Relaxed structures: Fm-3m Cu(111) on P63/mmc Os(10-10)

10 cells of Cu(111) on 5 of Os(10-10), with [21-3] along [2-423]; the film is strained by +5.0% and +1.7% in the plane and −2.2% along its normal. The learned potential PET-MAD placed the film on the substrate, for up to three pairs of terminations. DFT then relaxed up to 6 Å on each side of the interface, with the rest of the substrate held and the rest of the film rigid, and the same atoms of each slab alone.

The interface (Cu60Os50), relaxed in r2SCAN+rVV10:
110
Lattice="-5.4569 4.3148 0 -2.7285 -8.6295 0 0 0 35.84" pbc="T T F"
Os -5.453 -5.392 6.923
Os -2.724 -5.392 6.923
Os -5.453 -1.077 6.923
Os -2.724 -1.077 6.923
Os -5.453 3.238 6.923
Os -4.09 -7.551 7.585
Os -6.818 -3.236 7.585
Os -4.09 -3.236 7.585
Os -1.361 -3.236 7.585
Os -4.09 1.079 7.585
Os -4.091 -5.394 9.145
Os -6.82 -1.08 9.145
Os -4.091 -1.08 9.145
Os -1.363 -1.08 9.145
Os -4.091 3.235 9.145
Os -2.728 -7.551 9.93
Os -5.456 -3.236 9.93
Os -2.728 -3.236 9.93
Os -5.456 1.079 9.93
Os -2.728 1.079 9.93
Os -5.457 -5.394 11.533
Os -2.728 -5.394 11.533
Os -5.457 -1.079 11.533
Os -2.728 -1.079 11.533
Os -5.457 3.236 11.533
Os -6.821 -3.236 12.307
Os -4.093 -3.233 12.305
Os -1.364 -3.235 12.31
Os -4.092 1.077 12.311
Os -1.365 1.075 12.307
Os -4.094 -5.395 13.915
Os -6.82 -1.075 13.919
Os -4.097 -1.073 13.925
Os -1.358 -1.083 13.923
Os -4.09 3.229 13.92
Os -2.722 -7.558 14.657
Os -5.46 -3.231 14.656
Os -2.737 -3.228 14.674
Os -5.455 1.078 14.693
Os -2.722 1.072 14.682
Os -5.464 -5.387 16.212
Os -2.724 -5.404 16.198
Os -2.725 -1.072 16.243
Os -5.451 -1.078 16.286
Os -5.462 3.231 16.281
Os -4.041 -7.533 16.992
Os -4.135 -3.254 16.981
Os -6.822 -3.24 16.955
Os -1.395 -3.211 16.957
Os -4.073 1.053 16.979
Cu -1.457 -1.227 18.647
Cu -3.855 -0.914 18.669
Cu -2.818 -5.796 18.775
Cu -5.28 -4.889 18.798
Cu -5.721 -2.405 19.015
Cu -6.079 0.06 19.003
Cu -4.651 2.247 19.035
Cu -7.874 -3.936 19.082
Cu -2.977 -3.27 19.117
Cu -2.418 1.161 19.151
Cu -3.773 -4.619 20.942
Cu -4.248 -2.049 20.941
Cu -2.347 -0.423 20.938
Cu -4.667 0.521 20.904
Cu -3.341 -7.125 20.981
Cu -5.748 -6.185 21.031
Cu -6.241 -3.723 20.979
Cu -1.635 -2.902 20.983
Cu -6.791 -1.184 20.95
Cu -5.426 3.245 21.053
Cu -5.248 -0.862 22.93
Cu -3.309 0.854 22.95
Cu -4.184 -6.004 22.989
Cu -6.64 -5.131 23.015
Cu -2.254 -4.302 22.951
Cu -4.717 -3.437 22.957
Cu -7.194 -2.572 22.964
Cu -2.775 -1.758 22.96
Cu -0.914 0.029 22.991
Cu -5.736 1.702 22.976
Cu -2.666 -5.743 24.964
Cu -5.122 -4.88 24.964
Cu -7.578 -4.017 24.964
Cu -3.212 -3.154 24.964
Cu -5.668 -2.291 24.964
Cu -1.302 -1.428 24.964
Cu -3.758 -0.565 24.964
Cu -6.213 0.298 24.964
Cu -1.848 1.161 24.964
Cu -4.304 2.024 24.964
Cu -3.093 -7.191 26.953
Cu -5.549 -6.328 26.953
Cu -3.639 -4.602 26.953
Cu -6.094 -3.739 26.953
Cu -1.729 -2.876 26.953
Cu -4.185 -2.013 26.953
Cu -6.64 -1.15 26.953
Cu -2.275 -0.287 26.953
Cu -4.73 0.576 26.953
Cu -5.276 3.165 26.953
Cu -4.066 -6.044 28.927
Cu -6.522 -5.181 28.927
Cu -2.156 -4.318 28.927
Cu -4.612 -3.455 28.927
Cu -7.067 -2.592 28.927
Cu -2.702 -1.729 28.927
Cu -5.157 -0.867 28.927
Cu -0.792 -0.004 28.927
Cu -3.248 0.859 28.927
Cu -5.703 1.722 28.927

The strained slab of Fm-3m Cu(111) alone (Cu60), relaxed in r2SCAN+rVV10:
60
Lattice="-5.4569 4.3148 0 -2.7285 -8.6295 0 0 0 23.04" pbc="T T F"
Cu -2.786 -5.73 6.562
Cu -5.242 -4.865 6.561
Cu -7.698 -4.003 6.563
Cu -3.331 -3.138 6.561
Cu -5.787 -2.277 6.562
Cu -1.418 -1.418 6.561
Cu -3.875 -0.554 6.56
Cu -6.332 0.309 6.562
Cu -1.968 1.174 6.564
Cu -4.423 2.037 6.561
Cu -3.204 -7.174 8.538
Cu -5.658 -6.309 8.537
Cu -3.748 -4.582 8.536
Cu -6.207 -3.721 8.537
Cu -1.838 -2.861 8.538
Cu -4.293 -1.997 8.536
Cu -6.747 -1.132 8.538
Cu -2.384 -0.272 8.536
Cu -4.838 0.594 8.537
Cu -5.386 3.182 8.537
Cu -4.162 -6.027 10.527
Cu -6.618 -5.165 10.527
Cu -2.253 -4.302 10.528
Cu -4.709 -3.439 10.527
Cu -7.164 -2.575 10.528
Cu -2.797 -1.715 10.527
Cu -5.252 -0.85 10.527
Cu -0.888 0.012 10.527
Cu -3.342 0.876 10.527
Cu -5.798 1.737 10.527
Cu -2.668 -5.746 12.517
Cu -5.123 -4.883 12.517
Cu -7.579 -4.02 12.517
Cu -3.213 -3.157 12.517
Cu -5.669 -2.294 12.517
Cu -1.303 -1.431 12.517
Cu -3.759 -0.568 12.517
Cu -6.215 0.295 12.517
Cu -1.849 1.157 12.517
Cu -4.305 2.021 12.517
Cu -3.094 -7.194 14.507
Cu -5.55 -6.331 14.507
Cu -3.64 -4.605 14.507
Cu -6.096 -3.742 14.507
Cu -1.73 -2.879 14.507
Cu -4.186 -2.016 14.507
Cu -6.641 -1.153 14.507
Cu -2.276 -0.29 14.507
Cu -4.731 0.573 14.507
Cu -5.277 3.161 14.507
Cu -4.067 -6.047 16.48
Cu -6.523 -5.185 16.48
Cu -2.157 -4.322 16.48
Cu -4.613 -3.459 16.48
Cu -7.069 -2.596 16.48
Cu -2.703 -1.733 16.48
Cu -5.159 -0.87 16.48
Cu -0.793 -0.007 16.48
Cu -3.249 0.856 16.48
Cu -5.704 1.719 16.48
